Relaxed structures: amorphous Ge38In19Se43

A learned potential made each cell by melting and quenching, and DFT then relaxed it at 0 K.

A cell of the glass, with its volume free (Ge37In18Se42), relaxed in r2SCAN+rVV10:
97
Lattice="13.5655 0 0 0 13.5655 0 0 0 13.5655" pbc="T T T"
Ge 3.61 6.325 0.037
Ge 7.312 2.63 0.11
Se 13.312 1.14 0.387
Se 2.675 3.49 0.386
Se 8.991 8.299 0.37
Ge 11.516 5.138 0.532
Se 8.549 0.69 0.952
Ge 0.18 12.399 0.963
Se 5.726 5.973 1.305
In 0.29 4.205 1.446
Ge 12.169 8.7 1.41
Ge 1.003 8.671 1.468
Ge 11.689 11.135 1.573
Ge 5.505 3.41 1.76
Ge 1.771 6.412 1.76
Se 9.573 4.402 1.867
In 6.106 11.354 1.891
Se 5.358 0.271 2.435
In 9.023 6.843 2.566
Ge 1.673 12.673 2.956
Ge 1.701 10.209 3.303
Se 4.198 9.825 3.411
Se 11.299 7.795 3.5
In 5.053 7.18 3.635
Ge 8.004 10.425 3.56
Ge 10.362 11.431 3.654
Se 6.924 3.461 3.797
Se 2.733 2.374 3.925
In 9.672 0.424 3.997
Se 2.565 6.249 4.019
In 10.471 3.109 4.112
Se 13.155 13.314 4.072
Ge 6.99 0.995 4.155
Se 12.975 4.243 4.212
Se 7.536 8.093 4.306
Ge 3.609 0.021 4.524
In 13.439 6.778 5.144
Ge 0.301 9.394 5.25
Se 7.022 11.606 5.41
In 4.518 3.418 5.531
Ge 11.653 10.619 5.665
Ge 4.573 11.034 5.723
In 0.943 2.913 5.954
Se 5.323 5.861 6.025
Ge 0.17 0.473 6.296
Se 5.805 1.213 6.302
Se 9.711 4.222 6.502
Se 9.893 9.294 6.65
Se 9.831 0.137 6.93
Se 2.238 13.095 6.975
Ge 11.992 12.589 7.196
Ge 3.048 7.398 7.301
Se 5.014 9.093 7.255
In 7.209 4.647 7.446
Se 1.382 9.62 7.451
Se 2.743 3.728 7.641
Se 13.456 6.163 7.74
Ge 10.079 2.343 8.01
In 7.581 10.674 8.258
In 3.703 1.353 8.576
Se 12.314 2.746 8.616
Se 7.865 7.014 8.564
Ge 10.36 7.863 8.668
Ge 13.185 8.406 8.767
Se 5.134 12.61 9.083
Ge 6.07 2.992 9.256
Se 12.345 12.125 9.545
In 3.622 10.247 9.602
Ge 8.366 2.166 9.827
Se 3.457 7.088 9.839
In 11.552 5.29 9.866
Ge 1.376 12.34 9.913
Se 1.676 1.346 10.431
Se 9.43 9.398 10.522
Se 8.736 13.413 10.463
Ge 8.259 5.783 10.671
Ge 1.245 7.731 10.651
Se 5.994 4.837 10.939
In 12.421 1.123 11.008
In 6.185 13.048 11.41
Ge 2.976 4.817 11.517
Ge 5.704 9.327 11.46
In 12.051 9.824 11.519
Se 0.448 5.62 11.562
Ge 8.8 3.593 11.808
Ge 7.864 7.932 11.788
Se 5.465 1.739 12.302
Se 11.158 3.592 12.251
Ge 1.253 11.573 12.399
Ge 10.162 0.382 12.622
Ge 1.686 9.188 12.678
Se 6.872 11.032 12.913
In 2.345 1.149 12.982
Ge 11.2 7.444 13.02
Se 10.399 11.509 13.145
Se 3.428 12.38 13.183
Se 4.118 8.79 13.325

A cell of the glass, with its volume free (Ge39In20Se44), relaxed in r2SCAN+rVV10:
103
Lattice="13.9902 0 0 0 13.9902 0 0 0 13.9902" pbc="T T T"
In 12.478 9.262 0.159
Se 0.478 3.163 0.283
Se 10.65 11.387 0.283
Se 1.014 9.898 0.557
Ge 5.774 13.593 0.564
Se 3.526 5.926 0.766
Se 7.558 6.679 0.948
Ge 1.722 1.189 1.011
In 4.495 3.534 1.038
Se 5.174 9.621 1.058
Ge 13.908 13.505 1.209
Se 7.115 3.268 1.26
Se 10.81 4.217 1.495
Ge 7.589 9.048 1.833
Se 11.179 8.024 2.024
Ge 5.168 11.786 2.094
Ge 7.042 1.038 2.153
Se 9.354 0.743 2.403
In 1.682 7.546 2.378
Ge 0.795 11.5 2.365
In 9.706 12.115 2.688
Se 2.821 2.407 2.772
In 8.617 4.913 2.861
Se 12.683 0.675 3.008
In 12.938 3.406 2.954
Ge 3.083 11.95 3.348
Ge 13.133 8.093 3.403
Se 7.13 11.647 3.632
Se 3.985 8.123 4.141
Ge 13.346 10.416 4.118
Se 0.692 4.899 4.21
Se 6.069 1.482 4.368
In 3.595 0.283 4.539
In 6.909 8.541 4.471
Ge 11.306 11.636 4.738
Se 10.787 3.418 4.825
Se 7.334 5.695 4.97
Ge 3.131 10.188 5.048
Se 9.641 8.685 5.214
Ge 13.213 6.499 5.269
Ge 12.158 13.822 5.363
Se 3.885 4.202 5.716
In 6.982 13.351 5.674
Se 1.683 1.394 5.946
Ge 0.882 9.928 5.975
Ge 12.398 2.201 6.263
Ge 11.443 5.205 6.385
In 3.264 6.682 6.451
In 9.207 6.56 6.682
Ge 10.202 10.534 6.677
Ge 0.231 13.615 6.763
Ge 0.793 7.63 6.898
Se 6.737 10.034 6.878
Ge 4.52 10.874 6.971
Se 4.709 13.269 7.002
Se 8.95 13.781 7.294
Ge 2.302 3.401 7.597
Se 1.257 11.647 7.632
In 5.7 4.236 7.704
Se 5.677 6.883 7.664
Se 11.977 9.561 7.998
Ge 12.908 4.14 8.172
Se 8.198 3.6 8.309
Ge 8.405 11.489 8.32
Se 11.326 1.999 8.545
Se 4.18 2.636 9.047
In 13.559 0.627 9.13
Ge 8.984 5.779 9.207
Se 3.972 10.156 9.22
Ge 0.865 7.72 9.414
Se 2.545 5.99 9.517
In 8.477 1.161 9.745
Ge 11.326 5.153 9.852
In 3.32 13.818 9.876
In 4.733 7.577 10.069
In 11.821 11.125 10.064
Ge 1.718 9.967 10.418
Se 0.923 2.308 10.636
Se 6.334 13.734 10.616
Se 9.749 12.539 10.677
Ge 12.794 6.993 10.788
Se 7.136 8.895 10.838
Se 13.666 12.721 11.035
Ge 7.94 6.672 11.283
Se 11.585 8.985 11.644
Se 5.844 5.464 11.658
Ge 11.236 3.679 11.813
Se 9.26 2.344 12.058
Se 3.226 8.731 12.065
In 2.219 4.609 12.167
Ge 13.227 2.221 12.344
In 4.907 10.881 12.416
Se 4.402 2.485 12.609
Se 2.737 12.576 12.645
Ge 7.096 12.593 12.654
Ge 9.917 13.698 12.985
Ge 12.536 13.874 12.96
Se 13.343 6.372 13.119
In 8.395 10.079 13.25
Ge 9.331 7.326 13.287
Ge 11.058 5.477 13.466
Ge 5.262 7.151 13.461
Ge 3.658 0.484 13.676

A cell of the glass, with its volume free (Ge37In18Se42), relaxed in r2SCAN+rVV10:
97
Lattice="13.6695 0 0 0 13.6695 0 0 0 13.6695" pbc="T T T"
In 3.686 13.106 0.03
In 12.102 3.079 0.145
Se 9.366 3.215 0.116
In 5.7 6.724 0.084
Ge 7.452 8.942 0.076
Ge 7.277 11.342 0.34
Ge 9.065 13.064 0.504
Ge 9.505 5.701 0.63
Se 10.805 11.389 0.651
In 2.462 9.537 1.141
Se 1.837 1.319 1.166
Se 5.5 1.161 1.344
Se 1.409 4.997 1.27
In 8.122 1.612 1.736
Se 0.003 8.749 1.65
Se 9.223 8.678 1.73
Ge 13.65 13.624 1.774
Se 3.929 7.446 2.118
Se 7.506 5.409 2.183
Se 11.983 1.494 2.402
Ge 5.94 10.873 2.418
Se 3.645 11.646 2.392
Ge 0.283 6.586 2.588
Se 11.701 5.739 2.778
In 1.922 3.196 3.23
Ge 7.731 7.55 3.221
Se 0.227 11.941 3.442
Ge 5.53 8.673 3.452
In 11.347 10.311 3.563
Se 4.548 3.751 3.798
Ge 9.124 12.942 3.888
In 5.282 0.998 3.99
Se 8.132 1.606 4.407
Se 7.221 11.351 4.386
In 11.233 3.127 4.682
Se 2.372 0.998 4.927
Ge 1.109 6.59 4.903
In 11.027 6.671 5.105
Se 8.761 7.908 5.334
Se 0.576 4.286 5.35
Se 13.079 8.261 5.68
In 0.264 13.17 5.751
Ge 4.781 8.751 5.889
Se 10.358 12.259 5.898
In 5.14 12.581 5.89
Ge 4.015 4.458 6.058
Se 3.259 10.652 6.056
Ge 3.161 6.828 6.287
Se 12.848 1.606 6.843
Ge 2.96 2.319 6.93
Se 6.269 4.872 6.954
Se 10.663 4.954 7.061
In 7.787 2.199 7.282
Se 5.018 1.114 7.608
Se 13.625 11.374 7.588
Ge 6.556 9.019 7.757
Se 6.778 11.5 7.822
Ge 9.339 13.341 7.822
Ge 12.685 8.075 8.142
In 8.634 6.936 8.35
Se 10.566 9.147 8.401
Ge 1.042 2.054 8.597
Ge 2.175 6.711 8.597
Ge 11.596 0.489 8.668
Ge 12.281 5.71 8.666
Ge 0.831 4.603 8.826
In 2.633 10.695 8.892
Ge 5.85 5.042 9.349
Ge 2.151 13.389 9.319
Ge 0.963 8.637 9.548
Se 11.141 2.642 9.664
Se 3.87 3.644 9.693
Se 5.006 9.159 9.691
Ge 13.448 12.67 9.704
Ge 4.269 6.901 9.864
Ge 8.788 2.124 9.992
In 6.795 12.753 10.219
Se 9.398 12.093 10.383
In 5.259 1.397 10.519
Se 11.008 5.739 10.735
Ge 7.633 4.171 10.879
In 10.965 8.529 11.051
Se 0.703 4.171 11.259
Se 2.843 0.794 11.494
Se 8.27 8.357 11.451
Ge 13.634 10.948 11.728
Ge 9.551 0.423 11.846
Ge 13.531 8.444 11.915
Ge 3.187 4.072 12.141
Se 3.467 6.701 12.13
Se 12.062 0.746 12.163
Se 6.139 3.071 12.415
Ge 7.894 6.084 12.375
Se 5.571 11.605 12.399
Se 2.346 10.875 12.505
Ge 12.799 5.588 12.619
Ge 12.718 12.499 13.438

A cell of the glass, with its volume free (Ge39In20Se44), relaxed in r2SCAN+rVV10:
103
Lattice="13.9102 0 0 0 13.9102 0 0 0 13.9102" pbc="T T T"
Se 4.122 5.956 0.163
Ge 6.899 8.655 0.281
Ge 7.672 4.352 0.82
In 11.042 12.986 0.78
Se 13.627 4.756 0.914
Se 9.877 5.322 1.152
Se 4.993 2.133 1.32
Ge 4.831 9.5 1.335
Ge 8.96 9.281 1.507
In 13.523 9.97 1.458
In 11.949 2.791 1.572
Se 1.239 7.895 1.708
Se 9.568 1.561 1.796
Se 1.54 11.78 1.776
In 2.361 2.05 2.163
Se 5.894 11.562 2.266
Ge 4.678 5.664 2.566
Ge 9.574 7.175 2.68
Ge 6.272 3.714 2.825
Ge 0.009 6.058 3.003
Se 13.747 1.549 3.162
Ge 4.381 8.096 3.382
In 7.219 0.839 3.462
Se 2.77 4.408 3.547
Se 11.953 9.883 3.529
Ge 7.779 10.409 3.477
Ge 11.869 7.47 3.59
Ge 12.438 13.282 3.719
Se 9.027 12.448 3.815
Ge 2.172 10.814 3.939
Se 8.052 5.852 4.076
Ge 1.979 8.354 4.096
Se 11.525 4.096 4.244
Se 3.262 0.604 4.38
In 4.449 12.052 4.472
Ge 6.124 9.056 5
Ge 0.408 12.14 5.002
In 4.587 2.938 5.155
Se 8.516 2.403 5.63
In 0.955 6.092 5.86
In 12.52 2.538 5.99
Ge 7.068 7.001 5.957
Se 11.879 7.036 5.986
In 9.7 4.783 6.096
Se 11.819 13.899 6.167
In 9.338 13.108 6.337
Ge 1.782 13.744 6.265
Se 5.123 5.658 6.529
Ge 6.532 2.199 6.914
Se 13.76 10.93 6.99
Ge 5.284 12.379 6.976
Ge 0.857 1.919 7.149
Se 2.59 3.574 7.123
In 11.724 9.364 7.14
Ge 5.344 9.96 7.185
Se 9.407 10.555 7.274
Se 3.008 9.297 7.355
Se 8.619 6.609 7.694
Ge 7.145 13.791 7.66
Se 11.059 3.519 8.205
Ge 3.203 12.884 8.167
Ge 6.023 4.171 8.34
Se 13.884 5.39 8.943
Se 6.575 9.16 9.054
Ge 3.896 3.102 9.196
Ge 2.242 10.738 9.204
Ge 11.442 5.797 9.263
In 4.266 7.196 9.386
Se 0.529 1.399 9.45
Ge 9.537 2.033 9.599
Ge 2.88 0.895 9.708
Ge 0.799 7.683 9.689
Se 12.422 8.858 9.718
In 9.704 11.465 9.784
In 13.594 11.31 9.917
Se 7.621 13.18 10.008
Se 11.684 13.026 10.102
In 7.829 4.09 10.38
Ge 5.581 11.052 10.469
Se 2.979 4.653 10.841
Se 9.195 9.269 11.16
Se 3.404 9.606 11.154
Se 5.782 2.34 11.294
Ge 0.418 4.558 11.328
Se 6.88 6.399 11.259
Se 10.918 5.063 11.612
Ge 10.462 2.617 11.928
Ge 2.699 0.154 12.078
Se 0.707 7.008 12.094
Ge 7.212 10.216 12.286
Se 1.027 12.417 12.326
In 7.037 0.333 12.65
In 4.102 3.434 13.038
Se 12.247 1.556 13.078
Se 12.308 10.532 13.14
Se 4.581 13.057 13.128
Se 1.816 2.035 13.363
In 12.238 6.691 13.432
Ge 10.535 8.895 13.381
Se 8.307 12.07 13.484
Ge 8.589 2.302 13.624
Ge 6.566 6.277 13.565
In 3.058 10.803 13.571

A cell of the glass, with its volume free (Ge37In18Se42), relaxed in r2SCAN+rVV10:
97
Lattice="13.6478 0 0 0 13.6478 0 0 0 13.6478" pbc="T T T"
Se 3.068 1.861 0.338
In 8.663 8.004 0.289
Ge 4.48 6.059 0.368
Ge 11.732 6.075 0.551
Se 1.89 6.285 0.637
In 10.144 2.172 0.795
Se 11.159 8.509 0.842
Se 7.294 10.191 0.809
Se 10.761 12.086 0.848
Se 7.65 5.66 0.86
Ge 2.289 11.399 1.175
In 5.25 13.617 1.275
Ge 0.692 4.142 1.466
Ge 4.047 3.735 1.59
In 8.336 13.638 1.899
Se 13.593 0.72 2.249
Se 0.348 10.186 2.242
Se 4.812 7.168 2.735
Se 6.027 2.884 2.778
Se 12.903 5.702 2.823
In 12.15 12.24 3.081
Ge 11.731 2.231 3.221
Se 3.793 11.464 3.159
Se 2.366 3.792 3.33
In 6.8 5.494 3.517
In 6.043 9.682 3.561
Se 9.284 4.379 3.756
Ge 10.234 6.854 3.79
Se 10.168 0.481 3.989
Se 10.558 10.071 4.204
In 1.942 0.944 4.532
Ge 4.843 1.478 4.518
Ge 0.837 9.274 4.494
Se 6.449 13.219 4.747
In 0.996 6.591 4.764
Se 8.075 7.509 5.052
In 3.693 6.674 5.165
Ge 2.803 10.667 5.318
Ge 8.266 9.982 5.396
Se 12.988 12.467 5.629
Ge 12.455 10.087 5.725
Ge 11.967 3.107 5.771
Se 4.54 9.119 5.99
Ge 9.586 3.839 6.087
Se 5.827 5.28 6.092
Se 11.279 6.922 6.115
Ge 13.1 5.244 6.423
Ge 5.485 2.93 6.492
In 10.552 13.156 6.603
Ge 7.848 13.45 6.676
Ge 3.234 12.798 6.815
Ge 7.85 2.257 6.95
Se 1.704 2.874 6.93
Ge 9.181 6.006 7.294
Se 1.486 8.73 7.652
Se 11.852 1.634 7.799
Se 9.313 9.266 7.996
Ge 11.695 9.712 8.067
Ge 3.719 3.248 8.234
Se 1.337 12.424 8.396
Se 4.655 11.468 8.54
Ge 6.789 12.577 8.721
Ge 13.012 5.799 8.816
In 0.822 1.303 8.87
Se 5.946 8.044 8.859
Se 11.726 11.943 8.969
Ge 13.343 8.216 9.174
Se 8.104 2.642 9.299
Se 10.741 5.332 9.345
In 3.341 7.902 9.411
Ge 2.985 5.233 9.584
In 7.417 5.681 9.643
Ge 8.28 10.834 9.567
Se 3.725 1.332 9.761
In 10.787 2.679 10.086
Ge 3.065 12.233 10.48
Ge 0.726 4.846 10.641
Ge 6.952 9.142 10.716
In 7.364 0.493 10.786
Ge 10.263 11.5 10.876
Se 13.605 2.554 11.061
Ge 2.532 9.704 11.162
Se 4.691 5.085 11.282
Se 8.797 7.785 11.355
Se 9.945 0.195 11.495
Ge 0.264 8.739 11.548
In 4.435 2.586 11.921
Ge 7.891 4.464 12.236
Se 5.306 12.442 12.204
Se 0.041 12.614 12.348
Se 10.3 3.926 12.43
Ge 0.175 6.442 12.565
In 12.098 10.407 12.618
Ge 5.739 10.159 12.663
Se 6.857 2.087 12.879
Se 3.579 9.276 13.371
Ge 12.2 0.337 13.636

A cell of the glass, with its volume free (Ge39In20Se44), relaxed in r2SCAN+rVV10:
103
Lattice="13.9353 0 0 0 13.9353 0 0 0 13.9353" pbc="T T T"
Se 9.404 1.103 0.255
In 11.925 13.906 0.345
Se 12.77 7.933 0.395
Se 11.148 4.399 0.509
Se 2.16 9.586 0.586
Se 11.193 11.231 0.64
Ge 5.71 13.652 0.74
Se 0.601 2.968 0.822
Ge 5.703 5.72 0.815
Se 0.553 13.301 1.144
Ge 3.527 4.769 1.239
In 13.786 10.696 1.227
In 5.428 9.628 1.429
Ge 9.058 4.678 1.68
Ge 2.851 2.476 1.767
In 8.818 7.3 2.099
Se 7.891 9.823 2.356
Se 4.528 12.253 2.535
Se 2.492 6.356 2.681
Ge 13.081 6.975 2.657
In 8.338 12.8 2.737
In 12.947 4.208 2.819
Se 12.237 1.365 2.894
Se 6.154 1.443 3.019
Se 6.253 6.269 3.117
Ge 4.356 7.802 3.389
Se 10.974 7.92 3.576
In 10.663 10.808 3.728
Ge 9.997 1.011 3.815
Ge 9.352 3.459 3.813
Se 13.471 10.587 3.863
Ge 0.734 8.416 3.978
Ge 2.945 2.147 4.295
In 2.83 10.536 4.284
Ge 5.358 13.602 4.412
Se 0.875 3.519 4.811
In 6.995 3.438 5.007
Se 4.409 4.086 4.988
Se 11.228 4.37 5.045
Se 1.231 13.247 5.003
In 6.907 9.748 5.142
Se 7.231 12.57 5.425
In 13.469 1.328 5.599
Se 3.665 7.758 5.791
Ge 3.392 13.818 6.035
Ge 13.849 7.4 6.141
Se 10.966 0.464 6.162
In 11.127 6.878 6.24
Se 7.593 6.142 6.329
In 1.903 5.655 6.585
Ge 9.517 8.984 6.827
Se 6.832 1.759 7.091
Se 3.656 11.626 7.071
Ge 3.857 3.922 7.405
In 5.611 7.49 7.456
Se 11.468 10.404 7.519
In 1.01 11.824 7.487
Se 1.087 8.963 7.708
Ge 2.977 1.605 7.81
In 9.365 1.779 7.83
Se 0.531 1.653 8.147
Se 6.339 9.888 8.262
Se 10.124 4.17 8.492
Ge 7.908 5.031 8.465
Ge 6 3.462 8.779
Ge 8.395 8.91 9.091
Se 13.442 4.947 9.294
Ge 13.59 13.461 9.278
In 13.169 9.073 9.488
Ge 11.002 11.976 9.483
Ge 1.763 5.882 9.709
Se 5.2 6.521 9.894
Se 5.591 13.288 9.944
Ge 3.64 0.716 10.043
Se 9.088 0.412 10.112
Ge 7.617 6.741 10.177
Se 11.192 7.614 10.362
Se 8.931 10.708 10.628
Se 2.556 10.923 10.723
Ge 1.712 13.226 10.683
In 5.214 9.441 10.913
Ge 12.317 5.67 11.219
Se 12.76 11.011 11.194
Ge 6.472 3.176 11.332
Se 1.336 7.774 11.295
Ge 6.968 0.664 11.439
Se 2.08 3.747 11.375
In 10.367 1.946 11.817
Ge 4.151 2.425 11.779
Se 12.737 1.007 12.031
Ge 10.367 4.523 12.084
In 10.725 9.591 12.332
Ge 8.369 5.935 12.393
Ge 0.043 6.502 12.826
Ge 2.953 11.273 13.085
Ge 1.954 13.492 13.175
Se 5.369 11.382 13.287
Se 8.787 8.092 13.425
Ge 7.965 13.151 13.427
Ge 1.69 4.788 13.542
Se 5.08 7.692 13.574
Ge 3.739 1.1 13.849
Ge 7.337 4.119 13.837
